Relaxed crystal structures

Ba2CdS3 (Pnma), relaxed in r2SCAN:
{"group": "Pnma", "cell": {"a": 8.985, "b": 4.368, "c": 17.38}, "sites": [["Ba", "4c", 0.0802, 0.25, 0.2151], ["Ba", "4c", 0.2351, 0.25, 0.9576], ["Cd", "4c", 0.121, 0.25, 0.631], ["S", "4c", 0.0152, 0.25, 0.4034], ["S", "4c", 0.1822, 0.25, 0.7745], ["S", "4c", 0.3784, 0.25, 0.5721]]}

Cs2SiS3 (C2/m), relaxed in r2SCAN:
{"group": "C2/m", "cell": {"a": 13.803, "b": 7.21, "c": 10.005, "beta": 125.53}, "sites": [["Cs", "4i", 0.0785, 0, 0.3575], ["Cs", "4i", 0.2999, 0, 0.1866], ["Si", "4i", 0.3882, 0, 0.8267], ["S", "4g", 0, 0.2761, 0], ["S", "4i", 0.2205, 0, 0.7805], ["S", "4i", 0.391, 0, 0.6217]]}

Tl2TeS3 (Pnma), relaxed in r2SCAN:
{"group": "Pnma", "cell": {"a": 8.438, "b": 13.474, "c": 6.079}, "sites": [["Tl", "8d", 0.1707, 0.0806, 0.2021], ["Te", "4c", 0.4034, 0.25, 0.7385], ["S", "4c", 0.4238, 0.25, 0.3469], ["S", "8d", 0.0636, 0.1094, 0.6799]]}
